Relaxed surfaces of IrNb3Cr2O12 (I41md)

Miller indices refer to the conventional cell with roughly a = 6.6 Å, c = 18.1 Å. A slab's termination, or an adsorbate's site, needn't be the most stable one. Unless it was free, the lattice is the bulk crystal's, which may come from another functional.

A (100) slab with H2O added as an adsorbate (12 Cr, 2 H, 6 Ir, 18 Nb and 73 O atoms, net moment 2 μB), relaxed in r2SCAN+U with the first 36 atoms held:
111
Lattice="6.6508 0 0 0 17.9868 0 0 0 24.213" pbc="T T F"
O 3.322 4.5 6.146
O 3.32 10.492 6.231
O 3.322 13.536 6.206
O 3.322 16.516 6.169
O 3.322 1.52 6.272
O 3.321 7.517 6.268
Nb 3.322 5.913 7.245
O 1.256 11.931 7.235
O 5.386 11.931 7.237
O 1.269 3.056 7.335
O 5.374 3.057 7.336
O 1.224 5.977 7.316
O 5.419 5.977 7.318
Nb 3.321 12.077 7.257
O 1.345 15.119 7.35
O 1.216 17.981 7.293
Nb 3.321 17.953 7.258
O 5.427 17.981 7.293
Cr 6.647 1.497 7.439
O 1.258 9.037 7.409
O 5.385 9.037 7.41
Ir 6.647 13.556 7.369
O 5.298 15.119 7.353
Cr 3.322 3.004 7.467
Ir 3.321 9.026 7.497
Cr 3.321 15.044 7.477
Cr 6.647 7.489 7.552
Nb 6.648 4.448 7.684
Nb 6.647 10.525 7.703
Nb 6.646 16.431 7.656
O 3.322 1.614 8.846
O 3.321 4.606 8.76
O 3.321 10.56 8.817
O 3.321 13.491 8.779
O 3.321 16.586 8.79
O 3.322 7.537 8.861
O 6.626 1.505 9.325
O 6.634 4.466 9.536
O 6.629 7.463 9.458
O 6.622 13.463 9.524
O 6.631 16.51 9.538
O 6.624 10.527 9.562
O 1.97 15.018 10.748
O 1.994 0.075 10.776
O 4.63 0.064 10.816
Ir 6.641 0.082 10.793
Nb 3.318 1.439 10.801
Nb 6.638 2.751 10.798
O 1.907 3.061 10.801
O 4.712 3.062 10.814
Ir 3.308 4.554 10.812
Cr 6.633 5.945 10.802
O 1.886 6.019 10.795
O 4.729 6.02 10.817
Nb 3.306 7.333 10.838
Nb 6.631 8.823 10.796
O 1.944 9.002 10.794
O 4.67 9.012 10.829
Cr 3.299 10.486 10.798
O 1.968 12.019 10.772
O 4.651 12.031 10.847
Cr 6.643 12.015 10.841
Nb 6.642 14.801 10.796
O 4.653 15.009 10.821
Cr 3.302 16.48 10.788
Nb 3.303 13.398 10.85
O 6.639 4.465 12.066
O 6.636 7.468 12.147
O 0.019 10.495 12.065
O 0.033 16.542 12.066
O 0.065 13.512 12.206
O 6.639 1.499 12.27
O 3.293 1.593 12.762
O 3.286 7.539 12.756
O 3.206 10.64 12.799
O 3.197 13.539 12.773
O 3.227 16.574 12.803
O 3.288 4.593 12.858
Nb 6.623 4.439 13.914
Nb 6.608 10.454 13.913
Nb 6.625 16.447 13.921
Cr 3.29 2.995 14.14
Cr 6.617 7.469 14.057
Ir 3.279 9.034 14.137
Cr 3.258 15.009 14.101
O 5.227 15.119 14.069
Cr 6.606 1.495 14.157
O 1.238 9.022 14.228
O 5.334 9.035 14.21
O 5.299 11.886 14.212
Ir 6.515 13.532 14.201
O 1.233 3.039 14.277
O 5.343 3.047 14.259
O 1.192 5.967 14.297
O 5.391 5.961 14.28
O 1.237 15.08 14.348
Nb 3.285 17.932 14.339
O 1.176 17.976 14.325
O 5.385 17.962 14.306
Nb 3.294 5.905 14.408
Nb 3.221 11.876 14.383
O 1.138 11.921 14.497
O 3.291 1.494 15.329
O 3.436 13.471 15.344
O 3.308 7.473 15.382
O 3.298 16.478 15.418
O 3.293 4.47 15.486
O 3.297 10.498 15.586
H 4.963 13.622 16.109
O 5.967 13.7 16.201
H 6.276 12.972 16.754

A (100) slab with H2O added as an adsorbate (12 Cr, 2 H, 6 Ir, 18 Nb and 73 O atoms, net moment 2 μB), relaxed in r2SCAN+U with the first 36 atoms held:
111
Lattice="6.6508 0 0 0 17.9868 0 0 0 24.213" pbc="T T F"
O 3.322 4.5 6.146
O 3.32 10.492 6.231
O 3.322 13.536 6.206
O 3.322 16.516 6.169
O 3.322 1.52 6.272
O 3.321 7.517 6.268
Nb 3.322 5.913 7.245
O 1.256 11.931 7.235
O 5.386 11.931 7.237
O 1.269 3.056 7.335
O 5.374 3.057 7.336
O 1.224 5.977 7.316
O 5.419 5.977 7.318
Nb 3.321 12.077 7.257
O 1.345 15.119 7.35
O 1.216 17.981 7.293
Nb 3.321 17.953 7.258
O 5.427 17.981 7.293
Cr 6.647 1.497 7.439
O 1.258 9.037 7.409
O 5.385 9.037 7.41
Ir 6.647 13.556 7.369
O 5.298 15.119 7.353
Cr 3.322 3.004 7.467
Ir 3.321 9.026 7.497
Cr 3.321 15.044 7.477
Cr 6.647 7.489 7.552
Nb 6.648 4.448 7.684
Nb 6.647 10.525 7.703
Nb 6.646 16.431 7.656
O 3.322 1.614 8.846
O 3.321 4.606 8.76
O 3.321 10.56 8.817
O 3.321 13.491 8.779
O 3.321 16.586 8.79
O 3.322 7.537 8.861
O 6.624 1.509 9.33
O 6.628 4.461 9.532
O 6.63 7.467 9.455
O 6.629 13.459 9.502
O 6.629 16.511 9.535
O 6.635 10.528 9.558
O 1.998 0.068 10.769
O 4.628 0.072 10.823
Ir 6.642 0.088 10.796
Nb 3.312 1.447 10.797
Nb 6.64 2.739 10.822
O 1.913 3.054 10.787
O 4.709 3.051 10.842
Ir 3.304 4.551 10.811
Cr 6.64 5.94 10.792
O 1.891 6.02 10.774
O 4.733 6.013 10.821
Nb 3.316 7.328 10.837
Nb 6.637 8.817 10.803
O 1.945 9.003 10.809
O 4.671 9.005 10.821
Cr 3.307 10.478 10.808
O 1.962 12.025 10.803
O 4.652 12.025 10.818
Cr 6.632 12.008 10.836
Nb 3.305 13.389 10.847
Nb 6.633 14.814 10.772
O 1.959 15.018 10.759
O 4.659 15.025 10.789
Cr 3.304 16.485 10.781
O 0.034 4.468 12.052
O 6.639 7.459 12.145
O 6.64 10.495 12.06
O 0.02 16.534 12.058
O 6.633 13.5 12.2
O 0.035 1.495 12.285
O 3.237 1.573 12.776
O 3.294 7.524 12.755
O 3.289 10.628 12.797
O 3.29 13.577 12.75
O 3.24 16.587 12.805
O 3.248 4.586 12.855
Nb 0.009 4.438 13.905
Nb 6.622 10.442 13.914
Nb 6.616 16.465 13.909
Cr 3.294 3.002 14.123
O 5.306 3.097 14.121
Cr 6.615 7.467 14.055
Ir 3.294 9.024 14.135
Ir 6.624 13.533 14.15
Cr 3.288 15.005 14.115
O 1.252 9.026 14.218
O 5.334 9.028 14.201
O 5.3 15.104 14.23
O 5.346 17.933 14.188
Cr 6.54 1.508 14.259
O 1.219 3.034 14.325
O 1.196 5.982 14.299
O 5.394 5.957 14.267
O 1.212 11.918 14.332
O 5.378 11.913 14.304
O 1.293 15.094 14.269
Nb 3.24 17.928 14.316
Nb 3.308 5.912 14.407
Nb 3.295 11.884 14.397
O 1.152 17.974 14.435
O 3.308 13.477 15.298
O 3.451 1.493 15.36
O 3.309 7.467 15.394
O 3.314 16.498 15.417
O 3.307 4.464 15.475
O 3.298 10.483 15.575
H 4.983 1.627 16.131
O 5.984 1.672 16.219
H 6.259 0.971 16.818

A (100) slab with H2O added as an adsorbate (12 Cr, 2 H, 6 Ir, 18 Nb and 73 O atoms, net moment 2 μB), relaxed in r2SCAN+U with the first 36 atoms held:
111
Lattice="6.6508 0 0 0 17.9868 0 0 0 24.213" pbc="T T F"
O 3.322 4.5 6.146
O 3.32 10.492 6.231
O 3.322 13.536 6.206
O 3.322 16.516 6.169
O 3.322 1.52 6.272
O 3.321 7.517 6.268
Nb 3.322 5.913 7.245
O 1.256 11.931 7.235
O 5.386 11.931 7.237
O 1.269 3.056 7.335
O 5.374 3.057 7.336
O 1.224 5.977 7.316
O 5.419 5.977 7.318
Nb 3.321 12.077 7.257
O 1.345 15.119 7.35
O 1.216 17.981 7.293
Nb 3.321 17.953 7.258
O 5.427 17.981 7.293
Cr 6.647 1.497 7.439
O 1.258 9.037 7.409
O 5.385 9.037 7.41
Ir 6.647 13.556 7.369
O 5.298 15.119 7.353
Cr 3.322 3.004 7.467
Ir 3.321 9.026 7.497
Cr 3.321 15.044 7.477
Cr 6.647 7.489 7.552
Nb 6.648 4.448 7.684
Nb 6.647 10.525 7.703
Nb 6.646 16.431 7.656
O 3.322 1.614 8.846
O 3.321 4.606 8.76
O 3.321 10.56 8.817
O 3.321 13.491 8.779
O 3.321 16.586 8.79
O 3.322 7.537 8.861
O 0.012 1.503 9.324
O 0.017 4.468 9.534
O 0.017 7.474 9.461
O 0.012 13.463 9.504
O 0.006 16.512 9.536
O 0.01 10.524 9.554
Ir 0.007 0.082 10.794
O 2.015 0.071 10.805
O 4.65 0.07 10.788
Nb 3.333 1.441 10.799
Nb 0.009 2.753 10.794
O 1.931 3.064 10.819
O 4.738 3.058 10.784
Ir 3.341 4.552 10.806
Cr 0.01 5.954 10.8
O 1.919 6.02 10.824
O 4.757 6.019 10.773
Nb 3.34 7.336 10.829
Nb 0.009 8.804 10.842
O 1.977 8.997 10.844
O 4.689 8.991 10.802
Cr 3.342 10.475 10.811
O 1.986 12.016 10.828
O 4.673 12.031 10.792
Cr 6.649 12.003 10.831
Nb 3.321 13.388 10.847
Nb 0.001 14.812 10.775
O 1.981 15.021 10.784
O 4.682 15.021 10.774
Cr 3.333 16.482 10.791
O 6.602 10.494 12.047
O 6.628 4.465 12.054
O 0.005 16.539 12.07
O 6.631 7.459 12.169
O 0.003 13.497 12.2
O 0.003 1.502 12.267
O 3.355 1.605 12.759
O 3.383 7.497 12.767
O 3.407 10.616 12.796
O 3.34 13.575 12.752
O 3.348 16.59 12.805
O 3.419 4.594 12.851
Nb 0.024 4.451 13.9
Nb 6.625 10.447 13.91
Nb 0.02 16.467 13.924
Cr 3.358 3 14.133
Ir 3.35 9.021 14.125
O 1.35 9.105 14.06
Ir 0.026 13.561 14.148
Cr 3.348 15.023 14.116
Cr 0.021 1.509 14.155
O 1.294 3.059 14.247
O 1.307 5.924 14.169
Cr 0.106 7.486 14.176
O 5.408 3.043 14.284
O 5.409 9.016 14.262
O 1.256 11.929 14.281
O 5.428 11.957 14.297
O 1.354 15.119 14.254
O 5.342 15.114 14.265
Nb 3.348 17.941 14.34
O 1.244 17.982 14.307
O 5.453 17.983 14.326
Nb 3.405 5.919 14.376
O 5.492 5.979 14.415
Nb 3.328 11.909 14.385
O 3.336 1.509 15.328
O 3.337 13.486 15.302
O 3.182 7.464 15.439
O 3.346 16.5 15.428
O 3.331 4.492 15.461
O 3.33 10.492 15.549
H 1.624 7.616 16.101
O 0.62 7.682 16.146
H 0.302 6.999 16.747

A (100) slab with H2O added as an adsorbate (12 Cr, 2 H, 6 Ir, 18 Nb and 73 O atoms, net moment 2 μB), relaxed in r2SCAN+U with the first 36 atoms held:
111
Lattice="6.6508 0 0 0 17.9868 0 0 0 24.213" pbc="T T F"
O 3.322 4.5 6.146
O 3.32 10.492 6.231
O 3.322 13.536 6.206
O 3.322 16.516 6.169
O 3.322 1.52 6.272
O 3.321 7.517 6.268
Nb 3.322 5.913 7.245
O 1.256 11.931 7.235
O 5.386 11.931 7.237
O 1.269 3.056 7.335
O 5.374 3.057 7.336
O 1.224 5.977 7.316
O 5.419 5.977 7.318
Nb 3.321 12.077 7.257
O 1.345 15.119 7.35
O 1.216 17.981 7.293
Nb 3.321 17.953 7.258
O 5.427 17.981 7.293
Cr 6.647 1.497 7.439
O 1.258 9.037 7.409
O 5.385 9.037 7.41
Ir 6.647 13.556 7.369
O 5.298 15.119 7.353
Cr 3.322 3.004 7.467
Ir 3.321 9.026 7.497
Cr 3.321 15.044 7.477
Cr 6.647 7.489 7.552
Nb 6.648 4.448 7.684
Nb 6.647 10.525 7.703
Nb 6.646 16.431 7.656
O 3.322 1.614 8.846
O 3.321 4.606 8.76
O 3.321 10.56 8.817
O 3.321 13.491 8.779
O 3.321 16.586 8.79
O 3.322 7.537 8.861
O 0.008 1.504 9.329
O 0.004 4.473 9.536
O 0.006 7.471 9.463
O 0.015 13.468 9.518
O 0.007 16.516 9.537
O 0.012 10.522 9.562
O 2.009 0.066 10.812
O 4.646 0.074 10.787
Ir 6.65 0.078 10.801
Nb 3.323 1.437 10.801
Nb 0.001 2.751 10.801
O 1.927 3.065 10.811
O 4.729 3.065 10.803
Ir 3.329 4.56 10.812
Cr 0.004 5.951 10.806
O 1.908 6.028 10.816
O 4.75 6.027 10.806
Nb 3.33 7.339 10.837
Nb 0.004 8.831 10.802
O 1.967 9.017 10.813
O 4.691 9.011 10.792
Cr 3.333 10.49 10.756
Cr 0.002 12.021 10.83
O 1.994 12.03 10.827
O 4.668 12.019 10.778
Nb 0.005 14.8 10.801
O 1.999 15.004 10.818
O 4.661 15.008 10.77
Cr 3.335 16.48 10.789
Nb 3.34 13.407 10.86
O 0.001 4.469 12.068
O 6.631 10.511 12.089
O 6.626 16.535 12.081
O 0.002 7.48 12.154
O 6.61 13.508 12.171
O 0 1.501 12.272
O 3.338 1.597 12.762
O 3.338 7.559 12.759
O 3.387 10.619 12.763
O 3.411 13.489 12.809
O 3.382 16.563 12.799
O 3.339 4.604 12.858
Nb 0.01 4.439 13.919
Nb 0.013 10.507 13.94
Nb 0.02 16.413 13.945
Cr 3.339 2.997 14.142
Cr 0.01 7.483 14.064
Ir 3.341 9.053 14.14
Cr 3.361 15.017 14.088
O 1.395 15.087 14.098
Cr 0.02 1.482 14.159
O 5.397 9.042 14.23
O 1.279 9.054 14.218
Ir 0.066 13.526 14.233
O 1.286 3.049 14.26
O 5.394 3.044 14.271
O 1.237 5.972 14.283
O 5.436 5.974 14.292
Nb 3.375 11.763 14.32
O 1.34 11.903 14.304
O 5.353 15.071 14.286
Nb 3.35 17.936 14.336
O 1.242 17.958 14.302
O 5.452 17.964 14.318
Nb 3.336 5.908 14.402
O 5.409 11.937 14.474
O 3.339 1.496 15.328
O 3.326 7.495 15.363
O 3.233 13.498 15.415
O 3.328 16.475 15.403
O 3.336 4.479 15.486
O 3.344 10.482 15.624
H 2.458 13.598 15.999
O 0.381 13.71 16.167
H 6.227 13.513 16.658

A (100) slab with NH3 added as an adsorbate (12 Cr, 3 H, 6 Ir, 1 N, 18 Nb and 72 O atoms, net moment 2 μB), relaxed in r2SCAN+U with the first 36 atoms held:
112
Lattice="6.6508 0 0 0 17.9868 0 0 0 24.213" pbc="T T F"
O 3.322 4.5 6.146
O 3.32 10.492 6.231
O 3.322 13.536 6.206
O 3.322 16.516 6.169
O 3.322 1.52 6.272
O 3.321 7.517 6.268
Nb 3.322 5.913 7.245
O 1.256 11.931 7.235
O 5.386 11.931 7.237
O 1.269 3.056 7.335
O 5.374 3.057 7.336
O 1.224 5.977 7.316
O 5.419 5.977 7.318
Nb 3.321 12.077 7.257
O 1.345 15.119 7.35
O 1.216 17.981 7.293
Nb 3.321 17.953 7.258
O 5.427 17.981 7.293
Cr 6.647 1.497 7.439
O 1.258 9.037 7.409
O 5.385 9.037 7.41
Ir 6.647 13.556 7.369
O 5.298 15.119 7.353
Cr 3.322 3.004 7.467
Ir 3.321 9.026 7.497
Cr 3.321 15.044 7.477
Cr 6.647 7.489 7.552
Nb 6.648 4.448 7.684
Nb 6.647 10.525 7.703
Nb 6.646 16.431 7.656
O 3.322 1.614 8.846
O 3.321 4.606 8.76
O 3.321 10.56 8.817
O 3.321 13.491 8.779
O 3.321 16.586 8.79
O 3.322 7.537 8.861
O 0.005 1.506 9.324
O 0.002 4.464 9.536
O 0.004 7.461 9.457
O 0.006 13.456 9.52
O 0.005 16.513 9.536
O 0.006 10.525 9.563
O 2.008 0.067 10.806
O 4.643 0.072 10.788
Ir 6.65 0.082 10.79
Nb 3.324 1.439 10.799
Nb 0 2.75 10.798
O 1.924 3.06 10.812
O 4.729 3.06 10.805
Ir 3.327 4.552 10.812
Cr 0.001 5.945 10.8
O 1.906 6.019 10.81
O 4.747 6.019 10.8
Nb 3.327 7.334 10.837
Nb 0.002 8.822 10.794
O 1.966 9.007 10.821
O 4.691 9.004 10.807
Cr 3.332 10.485 10.804
O 1.985 12.027 10.829
O 4.667 12.024 10.8
Cr 6.647 12.015 10.841
Nb 6.648 14.792 10.794
O 1.984 15.014 10.797
O 4.67 15.018 10.769
Cr 3.33 16.479 10.787
Nb 3.325 13.398 10.855
O 6.649 4.465 12.065
O 0 7.465 12.146
O 6.64 10.495 12.065
O 6.634 16.538 12.059
O 6.623 13.517 12.202
O 6.649 1.498 12.271
O 3.334 1.591 12.765
O 3.336 7.533 12.758
O 3.371 10.636 12.804
O 3.372 13.554 12.776
O 3.362 16.577 12.813
O 3.335 4.59 12.858
Nb 0.007 4.442 13.912
Nb 0.011 10.444 13.912
Nb 0.011 16.461 13.909
Cr 3.335 2.997 14.139
Cr 0.009 7.469 14.055
Ir 3.338 9.029 14.141
Cr 3.351 15.012 14.123
Cr 0.013 1.502 14.157
O 1.288 9.024 14.22
O 5.382 9.017 14.226
Ir 0.042 13.524 14.248
O 1.356 15.116 14.21
O 1.28 3.045 14.266
O 5.392 3.042 14.275
O 1.235 5.961 14.285
O 5.434 5.963 14.295
O 1.279 11.888 14.316
O 5.364 15.109 14.33
Nb 3.341 17.934 14.343
O 1.236 17.97 14.319
O 5.445 17.974 14.328
Nb 3.334 5.908 14.408
Nb 3.359 11.882 14.398
O 5.445 11.895 14.438
O 3.336 1.497 15.333
O 3.293 13.473 15.34
O 3.326 7.468 15.392
O 3.331 16.491 15.441
O 3.334 4.47 15.486
O 3.326 10.489 15.591
N 0.234 13.588 16.281
H 1.228 13.717 16.491
H 6.567 12.724 16.712
H 6.343 14.345 16.693

A (100) slab with NH3 added as an adsorbate (12 Cr, 3 H, 6 Ir, 1 N, 18 Nb and 72 O atoms, net moment 2 μB), relaxed in r2SCAN+U with the first 36 atoms held:
112
Lattice="6.6508 0 0 0 17.9868 0 0 0 24.213" pbc="T T F"
O 3.322 4.5 6.146
O 3.32 10.492 6.231
O 3.322 13.536 6.206
O 3.322 16.516 6.169
O 3.322 1.52 6.272
O 3.321 7.517 6.268
Nb 3.322 5.913 7.245
O 1.256 11.931 7.235
O 5.386 11.931 7.237
O 1.269 3.056 7.335
O 5.374 3.057 7.336
O 1.224 5.977 7.316
O 5.419 5.977 7.318
Nb 3.321 12.077 7.257
O 1.345 15.119 7.35
O 1.216 17.981 7.293
Nb 3.321 17.953 7.258
O 5.427 17.981 7.293
Cr 6.647 1.497 7.439
O 1.258 9.037 7.409
O 5.385 9.037 7.41
Ir 6.647 13.556 7.369
O 5.298 15.119 7.353
Cr 3.322 3.004 7.467
Ir 3.321 9.026 7.497
Cr 3.321 15.044 7.477
Cr 6.647 7.489 7.552
Nb 6.648 4.448 7.684
Nb 6.647 10.525 7.703
Nb 6.646 16.431 7.656
O 3.322 1.614 8.846
O 3.321 4.606 8.76
O 3.321 10.56 8.817
O 3.321 13.491 8.779
O 3.321 16.586 8.79
O 3.322 7.537 8.861
O 0.005 1.508 9.327
O 0.005 4.463 9.531
O 0.004 7.468 9.454
O 0.005 13.459 9.502
O 0.004 16.509 9.535
O 0.001 10.528 9.559
O 2.01 0.073 10.808
O 4.641 0.072 10.787
Ir 6.649 0.089 10.795
Nb 3.325 1.449 10.801
Nb 6.65 2.736 10.82
O 1.928 3.055 10.824
O 4.725 3.056 10.8
Ir 3.329 4.553 10.811
Cr 6.65 5.943 10.788
O 1.904 6.016 10.809
O 4.747 6.02 10.788
Nb 3.324 7.33 10.837
Nb 0 8.818 10.803
O 1.964 9.004 10.817
O 4.69 9.004 10.814
Cr 3.328 10.479 10.809
Cr 0.005 12.009 10.836
O 1.984 12.026 10.813
O 4.674 12.024 10.809
Nb 3.332 13.391 10.849
Nb 0.004 14.815 10.77
O 1.977 15.022 10.781
O 4.678 15.018 10.77
Cr 3.329 16.485 10.786
O 6.631 4.466 12.047
O 6.65 7.459 12.145
O 0.004 10.495 12.06
O 6.64 16.535 12.056
O 0.002 13.5 12.2
O 6.632 1.499 12.284
O 3.354 1.587 12.777
O 3.331 7.522 12.756
O 3.332 10.629 12.797
O 3.331 13.574 12.752
O 3.355 16.584 12.805
O 3.354 4.592 12.859
Nb 6.639 4.447 13.894
Nb 0.009 10.448 13.913
Nb 0.004 16.464 13.906
Cr 3.334 3.005 14.137
Cr 0.006 7.473 14.055
Ir 3.332 9.027 14.134
Ir 6.649 13.536 14.148
Cr 3.33 15.009 14.117
O 1.299 3.089 14.219
O 1.289 9.025 14.209
O 5.375 9.03 14.214
Cr 0.04 1.506 14.287
O 5.393 3.063 14.308
O 1.23 5.966 14.284
O 5.429 5.978 14.294
O 1.247 11.919 14.316
O 5.412 11.915 14.32
O 1.323 15.099 14.251
O 5.329 15.097 14.259
O 1.252 17.941 14.275
Nb 3.353 17.932 14.327
Nb 3.325 5.913 14.409
Nb 3.331 11.89 14.396
O 5.447 17.957 14.375
O 3.329 13.48 15.304
O 3.282 1.496 15.353
O 3.33 7.47 15.393
O 3.318 16.495 15.425
O 3.325 4.475 15.493
O 3.325 10.488 15.573
N 0.318 1.564 16.343
H 1.331 1.633 16.462
H 6.641 0.723 16.806
H 6.522 2.354 16.795

A (100) slab with NH3 added as an adsorbate (12 Cr, 3 H, 6 Ir, 1 N, 18 Nb and 72 O atoms, net moment 2 μB), relaxed in r2SCAN+U with the first 36 atoms held:
112
Lattice="6.6508 0 0 0 17.9868 0 0 0 24.213" pbc="T T F"
O 3.322 4.5 6.146
O 3.32 10.492 6.231
O 3.322 13.536 6.206
O 3.322 16.516 6.169
O 3.322 1.52 6.272
O 3.321 7.517 6.268
Nb 3.322 5.913 7.245
O 1.256 11.931 7.235
O 5.386 11.931 7.237
O 1.269 3.056 7.335
O 5.374 3.057 7.336
O 1.224 5.977 7.316
O 5.419 5.977 7.318
Nb 3.321 12.077 7.257
O 1.345 15.119 7.35
O 1.216 17.981 7.293
Nb 3.321 17.953 7.258
O 5.427 17.981 7.293
Cr 6.647 1.497 7.439
O 1.258 9.037 7.409
O 5.385 9.037 7.41
Ir 6.647 13.556 7.369
O 5.298 15.119 7.353
Cr 3.322 3.004 7.467
Ir 3.321 9.026 7.497
Cr 3.321 15.044 7.477
Cr 6.647 7.489 7.552
Nb 6.648 4.448 7.684
Nb 6.647 10.525 7.703
Nb 6.646 16.431 7.656
O 3.322 1.614 8.846
O 3.321 4.606 8.76
O 3.321 10.56 8.817
O 3.321 13.491 8.779
O 3.321 16.586 8.79
O 3.322 7.537 8.861
O 0.003 1.506 9.324
O 0 4.464 9.536
O 0.002 7.461 9.457
O 0.006 13.456 9.52
O 0.002 16.512 9.536
O 0.004 10.525 9.563
O 2.007 0.067 10.802
O 4.642 0.071 10.79
Ir 6.648 0.082 10.79
Nb 3.322 1.439 10.799
Nb 6.649 2.75 10.798
O 1.922 3.06 10.811
O 4.728 3.06 10.806
Ir 3.325 4.552 10.812
Cr 6.65 5.945 10.8
O 1.905 6.018 10.809
O 4.746 6.019 10.801
Nb 3.324 7.334 10.838
Nb 0 8.822 10.794
O 1.964 9.006 10.82
O 4.69 9.004 10.808
Cr 3.329 10.485 10.805
O 1.985 12.027 10.826
O 4.668 12.024 10.803
Cr 6.649 12.015 10.841
Nb 6.649 14.792 10.793
O 1.983 15.015 10.795
O 4.669 15.018 10.772
Cr 3.328 16.479 10.787
Nb 3.328 13.398 10.855
O 6.648 4.465 12.065
O 6.649 7.465 12.146
O 6.64 10.495 12.065
O 6.635 16.539 12.059
O 6.63 13.516 12.202
O 6.648 1.497 12.27
O 3.329 1.591 12.765
O 3.332 7.532 12.758
O 3.357 10.636 12.806
O 3.359 13.556 12.775
O 3.35 16.578 12.813
O 3.331 4.59 12.858
Nb 0.002 4.442 13.912
Nb 0.007 10.444 13.911
Nb 0.005 16.461 13.909
Cr 3.329 2.996 14.138
Cr 0.003 7.468 14.055
Ir 3.332 9.028 14.142
Cr 3.341 15.012 14.124
Cr 0.007 1.502 14.157
O 1.283 9.022 14.221
O 5.377 9.018 14.226
Ir 0.027 13.525 14.248
O 1.344 15.115 14.224
O 1.274 3.044 14.267
O 5.386 3.041 14.273
O 1.23 5.961 14.286
O 5.428 5.962 14.294
O 1.266 11.889 14.332
O 5.35 15.11 14.317
Nb 3.334 17.933 14.344
O 1.228 17.969 14.321
O 5.437 17.975 14.328
Nb 3.328 5.907 14.408
Nb 3.347 11.883 14.4
O 5.433 11.894 14.424
O 3.327 1.497 15.333
O 3.297 13.476 15.339
O 3.323 7.467 15.392
O 3.326 16.49 15.443
O 3.328 4.469 15.485
O 3.325 10.489 15.592
N 0.154 13.597 16.284
H 1.123 13.8 16.536
H 6.54 12.709 16.703
H 6.186 14.308 16.669

A (100) slab (12 Cr, 6 Ir, 18 Nb and 72 O atoms, net moment 2 μB), relaxed in r2SCAN+U with the first 36 atoms held:
108
Lattice="6.6508 0 0 0 17.9868 0 0 0 24.213" pbc="T T F"
O 3.322 4.5 6.146
O 3.32 10.492 6.231
O 3.322 13.536 6.206
O 3.322 16.516 6.169
O 3.322 1.52 6.272
O 3.321 7.517 6.268
Nb 3.322 5.913 7.245
O 1.256 11.931 7.235
O 5.386 11.931 7.237
O 1.269 3.056 7.335
O 5.374 3.057 7.336
O 1.224 5.977 7.316
O 5.419 5.977 7.318
Nb 3.321 12.077 7.257
O 1.345 15.119 7.35
O 1.216 17.981 7.293
Nb 3.321 17.953 7.258
O 5.427 17.981 7.293
Cr 6.647 1.497 7.439
O 1.258 9.037 7.409
O 5.385 9.037 7.41
Ir 6.647 13.556 7.369
O 5.298 15.119 7.353
Cr 3.322 3.004 7.467
Ir 3.321 9.026 7.497
Cr 3.321 15.044 7.477
Cr 6.647 7.489 7.552
Nb 6.648 4.448 7.684
Nb 6.647 10.525 7.703
Nb 6.646 16.431 7.656
O 3.322 1.614 8.846
O 3.321 4.606 8.76
O 3.321 10.56 8.817
O 3.321 13.491 8.779
O 3.321 16.586 8.79
O 3.322 7.537 8.861
O 6.648 1.503 9.325
O 6.648 4.464 9.534
O 6.648 7.464 9.457
O 6.649 13.461 9.508
O 6.649 16.51 9.537
O 6.649 10.527 9.559
O 2.005 0.068 10.797
O 4.64 0.068 10.795
Ir 6.647 0.081 10.795
Nb 3.322 1.44 10.803
Nb 6.647 2.751 10.799
O 1.918 3.06 10.806
O 4.726 3.06 10.805
Ir 3.322 4.551 10.812
Cr 6.647 5.942 10.8
O 1.9 6.014 10.802
O 4.743 6.015 10.8
Nb 3.32 7.328 10.838
Nb 6.646 8.817 10.804
O 1.958 9.003 10.816
O 4.686 9.004 10.813
Cr 3.322 10.478 10.81
O 1.978 12.024 10.813
O 4.669 12.023 10.809
Cr 6.649 12.007 10.839
Nb 6.649 14.814 10.778
O 1.971 15.019 10.781
O 4.674 15.02 10.776
Cr 3.323 16.481 10.792
Nb 3.324 13.389 10.851
O 6.646 4.463 12.064
O 6.646 7.457 12.148
O 6.647 10.493 12.063
O 6.646 16.538 12.069
O 6.647 13.498 12.205
O 6.646 1.497 12.27
O 3.328 13.573 12.749
O 3.324 1.599 12.758
O 3.323 7.527 12.751
O 3.326 10.627 12.797
O 3.325 16.582 12.802
O 3.323 4.589 12.857
Nb 6.647 4.442 13.914
Nb 0 10.443 13.916
Nb 6.648 16.462 13.924
Cr 3.323 2.997 14.139
Cr 6.646 7.468 14.059
Ir 3.324 9.022 14.134
Cr 3.323 15.012 14.115
Cr 6.649 1.503 14.159
O 1.28 9.022 14.212
O 5.366 9.023 14.212
Ir 6.649 13.533 14.154
O 1.321 15.1 14.244
O 1.267 3.043 14.266
O 5.378 3.043 14.268
O 1.223 5.962 14.287
O 5.421 5.962 14.289
O 1.241 11.914 14.314
O 5.409 11.914 14.329
O 5.325 15.097 14.251
Nb 3.324 17.934 14.341
O 1.219 17.973 14.313
O 5.428 17.974 14.318
Nb 3.322 5.905 14.411
Nb 3.326 11.888 14.398
O 3.322 1.497 15.327
O 3.319 13.478 15.298
O 3.323 7.466 15.389
O 3.323 16.487 15.424
O 3.322 4.466 15.485
O 3.323 10.482 15.57
